Relaxed structures from a DFT study of a Ga vacancy near the interface of Al2O3 on GaN(0001)

They can include metastable forms and reference structures, such as a clean host or a free molecule. Learned potentials proposed many of the starting structures, and made any amorphous part.

A periodic cell (Al104Ga149H8N150O158, charge +1), relaxed in HSE06:
569
Lattice="11.037 11.47 0 -11.92 11.47 0 -0.3313 -0.3754 23.6772" pbc="T T T"
N -3.62 5.499 0.042
N 0.795 10.085 0.039
N -4.054 16.961 0.032
N 0.35 21.558 0.038
N 2.513 4.001 0.051
N -0.529 4.784 0.121
N 6.961 8.56 0.142
N -3.177 13.925 0.112
N 8.296 13.928 0.114
N 2.083 15.476 0.075
N -0.965 16.254 0.12
N 0.331 1.687 0.192
N 4.75 6.259 0.175
N 1.679 7.057 0.239
N -4.517 8.554 0.151
N -7.576 9.365 0.184
N 3.908 9.369 0.173
N -5.379 11.639 0.233
N 6.096 11.645 0.236
N -0.104 13.156 0.194
N 4.304 17.738 0.169
N -1.435 7.831 0.29
N -2.322 10.888 0.279
N 9.152 10.89 0.279
N 1.24 18.534 0.254
N -1.878 19.302 0.292
Ga -8.935 10.625 0.739
Ga 2.545 10.63 0.733
Ga -6.76 12.946 0.664
Ga 4.716 12.959 0.67
Ga -9.767 13.662 0.689
Ga 1.717 13.668 0.697
Ga -4.562 15.202 0.659
Ga 6.91 15.211 0.671
Ga -7.617 15.922 0.68
Ga 3.868 15.942 0.747
Ga -5.36 18.218 0.717
Ga -1.008 3.009 0.767
Ga 1.219 5.238 0.785
Ga -1.907 6.004 0.797
Ga -4.926 6.751 0.768
Ga 3.481 7.573 0.765
Ga 0.338 8.356 0.828
Ga -5.812 9.825 0.823
Ga 5.668 9.833 0.816
Ga -0.513 11.337 0.795
Ga -3.618 12.197 0.847
Ga 7.858 12.203 0.848
Ga -1.442 14.478 0.766
Ga 0.784 16.714 0.796
Ga -2.339 17.472 0.795
Ga 3.038 19.045 0.816
Ga -0.1 19.827 0.831
Ga -0.956 22.806 0.793
Ga -2.796 9.084 0.879
Ga 8.685 9.087 0.877
N -7.679 15.708 2.617
N 2.102 2.192 2.667
N -0.98 2.973 2.72
N 1.216 5.261 2.737
N -4.951 6.789 2.73
N 3.261 7.734 2.681
N -8.939 10.623 2.706
N 2.536 10.638 2.705
N -0.525 11.375 2.739
N -6.732 12.901 2.661
N 4.742 12.92 2.664
N 1.669 13.679 2.67
N -1.414 14.443 2.72
N -4.516 15.194 2.672
N 6.953 15.202 2.674
N 3.864 15.965 2.711
N 0.789 16.737 2.74
N -5.159 18.33 2.656
N -0.967 22.843 2.736
N -1.871 6.017 2.75
N 0.343 8.335 2.767
N -2.76 9.094 2.803
N 8.729 9.101 2.804
N -5.832 9.852 2.76
N 5.649 9.87 2.76
N -3.63 12.16 2.776
N 7.848 12.166 2.777
N -2.296 17.484 2.751
N 2.993 19.036 2.754
N -0.089 19.803 2.767
Ga -8.49 12.403 3.34
Ga 2.989 12.425 3.343
Ga 5.197 14.695 3.331
Ga 0.341 1.692 3.358
Ga 2.487 3.962 3.379
Ga -0.556 4.747 3.387
Ga -3.644 5.501 3.358
Ga 1.617 7.022 3.418
Ga -1.436 7.804 3.389
Ga -4.525 8.567 3.403
Ga 6.963 8.63 3.43
Ga -7.612 9.357 3.371
Ga 3.885 9.422 3.396
Ga 0.793 10.117 3.402
Ga -2.297 10.882 3.397
Ga 9.184 10.896 3.399
Ga -5.405 11.642 3.367
Ga 6.069 11.678 3.369
Ga -0.085 13.168 3.358
Ga -3.179 13.944 3.371
Ga 8.281 13.96 3.37
Ga -6.234 14.65 3.35
Ga 2.109 15.452 3.359
Ga -0.964 16.216 3.387
Ga -4.042 16.928 3.382
Ga 4.319 17.747 3.356
Ga 1.232 18.517 3.392
Ga -1.858 19.276 3.39
Ga 0.355 21.583 3.401
N 0.345 1.693 5.315
N 2.53 3.982 5.321
N -0.536 4.75 5.34
N -3.63 5.518 5.31
N 1.654 7.04 5.349
N -1.42 7.808 5.338
N -4.513 8.587 5.345
N -7.613 9.358 5.322
N 3.869 9.371 5.33
N 0.785 10.106 5.345
N -2.293 10.881 5.344
N 9.186 10.886 5.345
N -5.399 11.649 5.315
N 6.077 11.655 5.317
N -8.496 12.408 5.3
N 2.983 12.412 5.302
N -0.093 13.163 5.316
N -3.179 13.94 5.326
N 8.298 13.943 5.325
N -6.269 14.689 5.294
N 5.202 14.697 5.292
N 2.099 15.455 5.318
N -0.973 16.217 5.34
N -4.063 16.981 5.317
N 4.317 17.762 5.31
N 1.222 18.513 5.34
N -1.858 19.278 5.34
N 0.342 21.577 5.344
N 6.97 8.601 5.355
N 4.76 6.296 5.559
Ga -7.618 15.917 5.931
Ga 3.874 15.972 5.927
Ga -0.086 -0.084 5.996
Ga 2.097 2.189 5.98
Ga -0.973 2.963 5.981
Ga 1.215 5.258 6.006
Ga -1.872 6.024 5.968
Ga -4.95 6.795 5.95
Ga -8.046 7.567 5.952
Ga 3.388 7.613 5.97
Ga 0.329 8.329 5.994
Ga -2.737 9.093 5.976
Ga 8.76 9.101 5.982
Ga -5.845 9.866 5.96
Ga 5.637 9.882 5.978
Ga -8.934 10.627 5.975
Ga 2.536 10.646 5.982
Ga -0.531 11.389 5.994
Ga -3.629 12.149 5.964
Ga 7.848 12.156 5.965
Ga -6.733 12.903 5.952
Ga 4.745 12.924 5.951
Ga 1.662 13.677 5.976
Ga -1.407 14.432 5.982
Ga -4.506 15.203 5.966
Ga 6.964 15.21 5.952
Ga 0.788 16.732 5.99
Ga -2.292 17.494 5.972
Ga -5.33 18.284 5.968
Ga -0.093 19.792 5.988
N 2.096 2.201 7.935
N -0.959 2.954 7.939
N -4.065 3.742 7.9
N 4.312 4.508 7.872
N -1.871 6.022 7.916
N -4.938 6.815 7.893
N 6.551 6.819 7.905
N -8.052 7.575 7.9
N 3.42 7.582 7.912
N 0.346 8.315 7.943
N -2.714 9.092 7.923
N -5.847 9.883 7.904
N 5.632 9.885 7.914
N -8.946 10.631 7.921
N 2.532 10.633 7.926
N -11.993 11.377 7.949
N -0.515 11.376 7.948
N -3.627 12.141 7.914
N 7.853 12.142 7.915
N -6.745 12.921 7.894
N 4.733 12.923 7.896
N 1.655 13.673 7.935
N -1.4 14.423 7.939
N -4.505 15.211 7.906
N 3.871 15.983 7.869
N -2.31 17.492 7.918
N -0.094 19.784 7.94
N -3.152 20.564 7.926
N 1.216 5.261 7.966
N 0.776 16.732 7.958
Ga -2.742 2.457 8.54
Ga -6.71 6.301 8.489
Ga 4.77 6.303 8.49
Ga -4.501 8.617 8.515
Ga 6.983 8.627 8.527
Ga -7.615 9.364 8.539
Ga -3.179 13.921 8.543
Ga -6.282 14.7 8.511
Ga 5.193 14.709 8.504
Ga 2.131 15.451 8.544
Ga 0.347 1.67 8.633
Ga 2.566 3.977 8.552
Ga -0.579 4.749 8.585
Ga -3.637 5.53 8.558
Ga 1.669 7.058 8.588
Ga -1.416 7.789 8.588
Ga 3.863 9.376 8.552
Ga -10.687 10.084 8.615
Ga 0.789 10.087 8.618
Ga -2.284 10.88 8.579
Ga 9.197 10.884 8.582
Ga -5.407 11.671 8.557
Ga 6.072 11.681 8.56
Ga -8.497 12.4 8.586
Ga 2.981 12.408 8.587
Ga -0.091 13.14 8.632
Ga -1.011 16.218 8.582
Ga -4.068 16.996 8.568
Ga 1.237 18.527 8.576
Ga -1.85 19.26 8.589
N -6.695 6.321 10.411
N 4.784 6.322 10.409
N -4.488 8.67 10.445
N -6.288 14.728 10.43
N 5.19 14.729 10.428
N -2.736 2.46 10.474
N 2.601 3.98 10.506
N -3.663 5.536 10.518
N -1.407 7.755 10.539
N 6.992 8.671 10.452
N -7.625 9.378 10.478
N 3.854 9.38 10.485
N -2.259 10.888 10.524
N 9.22 10.889 10.526
N -5.432 11.722 10.502
N 6.048 11.723 10.503
N -8.521 12.399 10.538
N 2.957 12.4 10.539
N -3.178 13.929 10.475
N 2.159 15.449 10.504
N -4.104 17.005 10.523
N -1.848 19.226 10.54
N 0.346 1.639 10.626
N -0.602 4.747 10.555
N 1.699 7.031 10.563
N -10.674 10.021 10.578
N 0.804 10.02 10.579
N -0.095 13.108 10.627
N -1.043 16.217 10.553
N 1.258 18.501 10.558
Ga 1.223 5.218 11.01
Ga 0.784 16.69 11.005
Ga -1.004 2.932 11.146
Ga -4.087 3.722 11.05
Ga 4.378 4.559 11.074
Ga -4.965 6.874 11.068
Ga 6.515 6.874 11.073
Ga -7.986 7.589 11.083
Ga 3.493 7.59 11.086
Ga -2.704 9.112 11.092
Ga 8.778 9.113 11.095
Ga -5.847 9.924 11.06
Ga 5.634 9.928 11.065
Ga -1.444 14.402 11.144
Ga -4.527 15.19 11.053
Ga 3.936 16.029 11.072
Ga 2.124 2.216 11.205
Ga -8.938 10.615 11.209
Ga 2.538 10.619 11.213
Ga -3.638 12.145 11.168
Ga 7.842 12.149 11.17
Ga -6.773 12.994 11.168
Ga 4.707 12.996 11.165
Ga 1.682 13.689 11.206
Ga -1.945 6.024 11.274
Ga 0.338 8.239 11.257
Ga -11.985 11.273 11.298
Ga -0.509 11.273 11.298
Ga -2.382 17.494 11.276
Ga -0.099 19.708 11.254
H -3.597 12.11 12.707
H 7.883 12.111 12.709
O 1.096 5.034 12.839
O -4.887 7.394 12.83
O 6.594 7.395 12.833
O 0.652 16.506 12.835
O -7.589 7.511 12.882
O 3.893 7.511 12.883
O -2.396 8.965 12.919
O -6.146 9.997 12.874
O 5.335 10 12.877
O -7.129 13.417 12.936
O 4.359 13.406 12.936
O -4.605 14.843 12.873
O 6.873 14.843 12.871
O 4.32 16.246 12.919
O -7.153 16.251 12.918
O -2.836 20.438 12.922
O 1.837 2.462 13.041
O 1.396 13.936 13.044
O -1.085 3.009 13.08
O -2.442 6.14 13.133
O -0.24 10.71 13.093
O -8.918 10.84 13.094
O 2.559 10.839 13.096
O -1.527 14.48 13.079
O -2.883 17.611 13.133
O -0.682 22.186 13.095
O 0.229 7.855 13.163
O -0.212 19.327 13.162
Al -3.331 7.679 13.662
Al -6.319 14.779 13.744
Al 5.158 14.775 13.743
Al -3.768 19.15 13.665
Al 0.509 3.592 13.79
Al -6.176 8.385 13.803
Al 5.304 8.388 13.805
Al 0.066 15.066 13.789
Al -2.758 2.907 13.886
Al 4.036 6.078 13.915
Al 0.838 6.381 13.943
Al -7.311 10.89 13.939
Al 4.168 10.895 13.938
Al -3.198 14.376 13.885
Al 3.592 17.547 13.913
Al 0.396 17.852 13.94
Al -0.904 9.208 14.068
Al -1.342 20.682 14.069
Al -10.345 11.141 14.312
Al 1.132 11.137 14.313
Al -9.078 13.871 14.523
Al 2.392 13.872 14.532
O -3.265 12.804 14.748
O -0.289 5.239 14.83
O 2.435 6.202 14.756
O -4.507 8.625 14.848
O 8.214 12.805 14.751
O -0.731 16.708 14.826
O 1.991 17.672 14.754
Al -2.141 5.742 14.912
O 6.974 8.626 14.85
Al -2.581 17.212 14.913
O -7.22 9.421 14.973
O 4.258 9.424 14.972
O -6.389 11.944 15.004
O 5.088 11.944 15.009
O -7.8 15.061 14.998
O 3.677 15.054 15.001
O -6.39 6.867 15.054
O 5.089 6.869 15.057
O -1.837 7.628 15.102
O -2.279 19.098 15.103
O 0.423 0.784 15.187
O -2.509 4.027 15.178
O 0.709 9.622 15.235
O -2.032 10.251 15.212
O 9.45 10.255 15.216
O -8.876 12.22 15.219
O 2.599 12.22 15.223
O -0.022 12.253 15.18
O -5.266 14.45 15.222
O 6.213 14.45 15.22
O -2.95 15.496 15.177
O 0.268 21.096 15.233
O 1.357 3.145 15.352
Al -1.774 11.977 15.368
Al 9.707 11.982 15.37
O 0.906 14.617 15.357
Al -4.897 12.644 15.583
Al 6.58 12.646 15.582
O -3.95 5.949 15.664
O -4.391 17.418 15.664
Al -3.512 9.643 15.932
Al 7.971 9.643 15.934
Al -4.975 7.329 16.12
Al 6.506 7.329 16.121
Al -4.019 4.227 16.285
Al -4.457 15.695 16.285
Al 2.428 6.496 16.503
O -4.221 11.096 16.546
O 7.257 11.094 16.546
Al -7.419 12.311 16.493
Al 4.056 12.313 16.496
Al 1.984 17.962 16.503
Al 0.629 1.988 16.637
Al -0.155 5.083 16.633
Al 0.182 13.448 16.637
Al -0.597 16.54 16.628
Al -7.407 9.158 16.66
Al 4.075 9.162 16.658
Al -7.578 15.427 16.726
Al 3.901 15.427 16.727
O -1.149 1.471 16.832
O -8.89 8.217 16.842
O 2.596 8.218 16.845
O -1.593 12.925 16.835
O 0.749 6.524 16.879
Al 0.972 9.077 16.887
O 0.308 17.976 16.885
Al 0.532 20.556 16.885
O -1.746 5.83 16.963
Al -1.866 7.613 17.019
O -2.187 17.296 16.959
Al -2.305 19.079 17.021
O -3.511 8.283 17.079
O 7.97 8.282 17.081
O -5.772 12.904 17.197
O 5.707 12.906 17.197
O -6.152 8.055 17.35
O -8.106 13.835 17.285
O 3.372 13.835 17.289
O 3.225 5.214 17.416
O 5.328 8.057 17.351
O -0.716 8.899 17.438
O -6.003 15.99 17.366
O 5.477 15.987 17.369
O 2.786 16.684 17.412
O -1.155 20.367 17.436
O 0.022 3.579 17.509
O -7.503 10.754 17.457
O 3.977 10.755 17.46
O -0.445 15.034 17.51
O -2.976 3.825 17.77
O -3.417 15.292 17.771
Al -1.939 2.455 18.026
Al -2.366 13.928 18.025
Al -4.774 11.831 18.066
Al 6.7 11.828 18.063
O -10.412 12.881 18.135
O 1.059 12.87 18.127
O 1.548 9.848 18.472
O -9.933 9.852 18.471
Al -2.422 5.361 18.697
O -3.427 12.649 18.749
O 8.047 12.645 18.749
Al -2.857 16.827 18.694
O -1.787 7.221 19.004
Al -8.637 13.786 18.965
Al 2.852 13.793 18.974
O -2.227 18.683 19
Al -6.412 7.682 19.064
Al 5.066 7.683 19.062
Al -1.209 9.307 19.117
Al -1.645 20.783 19.113
O -5.574 10.795 19.245
O 5.904 10.792 19.244
Al -10.39 11.448 19.205
Al 1.086 11.446 19.203
Al -6.031 16.107 19.187
Al 5.445 16.11 19.194
O -0.634 11.022 19.312
O -1.076 22.5 19.306
Al 0.301 3.472 19.376
O 2.134 3.679 19.376
Al 2.924 5.324 19.369
O -6.834 6.015 19.419
O 4.646 6.015 19.427
O -7.739 8.815 19.425
O 3.741 8.815 19.436
O -2.797 10.121 19.373
O 8.685 10.12 19.371
Al -7.391 10.652 19.353
Al 4.086 10.656 19.354
Al -0.135 14.937 19.381
O 1.691 15.15 19.358
Al 2.483 16.793 19.373
O -0.931 2.205 19.492
O -0.78 4.962 19.453
O 1.666 6.644 19.456
O -1.366 13.671 19.5
O -1.218 16.427 19.458
O 1.224 18.116 19.458
Al 1.933 8.448 19.649
O -8.532 12.069 19.599
O 2.945 12.073 19.599
Al 1.493 19.918 19.649
O -3.949 5.204 19.706
Al -2.063 11.973 19.678
Al 9.415 11.976 19.68
O -7.117 14.748 19.67
O 4.362 14.748 19.675
O -4.39 16.671 19.704
Al -0.206 6.668 19.816
Al -0.645 18.136 19.815
O -4.992 8.103 19.944
O 6.486 8.104 19.944
Al -4.371 9.692 19.871
Al 7.111 9.693 19.866
O 0.107 8.502 20.083
O -0.337 19.974 20.082
O -10.344 11.187 21.136
O 1.137 11.185 21.137
O 0.52 3.62 21.304
O 3.041 5.141 21.305
O -7.505 10.622 21.323
O 3.976 10.628 21.32
O -5.182 13.569 21.339
O 0.093 15.092 21.311
O 2.601 16.609 21.302
O -2.601 12.1 21.413
O 8.874 12.104 21.412
O 6.285 13.566 21.353
O 2.034 8.649 21.47
O -9.446 8.651 21.469
O -8.515 13.751 21.546
Al -6.68 14.408 21.536
O -6.116 16.243 21.54
O 5.359 16.246 21.537
O -2.525 3.858 21.587
Al -3.884 5.131 21.649
O -0.702 6.317 21.559
O -4.241 9.758 21.64
O 7.239 9.761 21.635
O 2.96 13.755 21.55
Al 4.793 14.418 21.554
O -2.957 15.327 21.584
Al -4.316 16.596 21.636
O -1.143 17.789 21.558
O -3.464 6.92 21.729
O -6.654 7.643 21.747
O -1.451 9.26 21.748
Al -8.759 11.922 21.669
Al 2.719 11.928 21.67
O -3.905 18.389 21.727
O -1.894 20.732 21.75
Al 2.225 3.637 21.828
O 4.827 7.64 21.753
Al 0.472 9.592 21.763
Al 0.031 21.061 21.764
Al -0.881 4.519 21.909
Al -4.853 8.069 21.889
Al 6.631 8.073 21.878
Al -3.571 13.604 21.898
Al 7.897 13.607 21.903
Al 1.792 15.115 21.858
Al -1.312 15.99 21.909
Al 4.479 5.895 21.962
Al -7.821 9.004 22.004
Al 3.661 9.01 21.989
Al 4.032 17.367 21.983
Al -1.856 7.525 22.141
Al -2.715 10.475 22.135
Al 8.763 10.479 22.135
Al -2.295 18.996 22.141
H -0.027 1.292 22.851
H 1.321 6.703 22.898
H -5.672 11.229 22.892
H 5.801 11.242 22.894
H -0.457 12.761 22.852
H 0.905 18.186 22.913
N -6.653 14.324 23.635
N -8.829 11.982 23.651
N 2.651 11.983 23.651
N 4.815 14.338 23.655
